Relaxed surfaces of Ti3NbN4 (Pm-3m)

Miller indices refer to the conventional cell with roughly a = 4.3 Å. A slab's termination, or an adsorbate's site, needn't be the most stable one. Unless it was free, the lattice is the bulk crystal's, which may come from another functional.

A (100) slab with Cl added as an adsorbate (ClN16Nb4Ti12), relaxed in RPBE with the first 16 atoms held:
33
Lattice="4.3236 4.3236 0 -4.3236 4.3236 0 0 0 21.2654" pbc="T T F"
N 0 0 6.045
N 0 4.324 6.045
N -2.162 2.162 6.125
N 2.162 2.162 6.125
Ti 0 2.162 6.266
Ti -2.162 4.324 6.266
Ti 2.162 4.324 6.266
Ti 0 6.485 6.266
Nb 0 0 8.302
Ti -2.162 2.162 8.302
N 0 2.162 8.302
Ti 2.162 2.162 8.302
N -2.162 4.324 8.302
Nb 0 4.324 8.302
N 2.162 4.324 8.302
N 0 6.485 8.302
N 0 0 10.498
Ti 0 2.124 10.489
N -2.162 2.162 10.483
N 2.162 2.162 10.483
Ti -2.2 4.324 10.489
N 0 4.324 10.478
Ti 2.2 4.324 10.489
Ti 0 6.523 10.489
Ti -2.162 2.162 12.507
Ti 2.162 2.162 12.507
Nb 0 4.324 12.507
Nb 0 0 12.733
N 0 2.176 12.67
N -2.147 4.324 12.67
N 2.147 4.324 12.669
N 0 6.471 12.669
Cl 4.322 4.322 15.162

A (100) slab with Cl added as an adsorbate (ClN16Nb4Ti12), relaxed in RPBE with the first 16 atoms held:
33
Lattice="4.3236 4.3236 0 -4.3236 4.3236 0 0 0 21.2654" pbc="T T F"
N 0 0 6.045
N 0 4.324 6.045
N -2.162 2.162 6.125
N 2.162 2.162 6.125
Ti 0 2.162 6.266
Ti -2.162 4.324 6.266
Ti 2.162 4.324 6.266
Ti 0 6.485 6.266
Nb 0 0 8.302
Ti -2.162 2.162 8.302
N 0 2.162 8.302
Ti 2.162 2.162 8.302
N -2.162 4.324 8.302
Nb 0 4.324 8.302
N 2.162 4.324 8.302
N 0 6.485 8.302
N 0 0 10.482
N -2.162 2.162 10.516
Ti -0.037 2.162 10.5
N 2.162 2.162 10.488
Ti -2.162 4.287 10.5
N 0 4.324 10.482
Ti 2.162 4.36 10.5
Ti 0.037 6.485 10.5
Nb 0 0.001 12.543
Ti 2.161 2.162 12.483
Nb 0 4.323 12.543
N 0.025 2.162 12.672
N -2.162 4.349 12.672
N 2.162 4.299 12.672
N -0.025 6.485 12.672
Ti -2.162 2.162 12.764
Cl -2.161 2.162 15.119
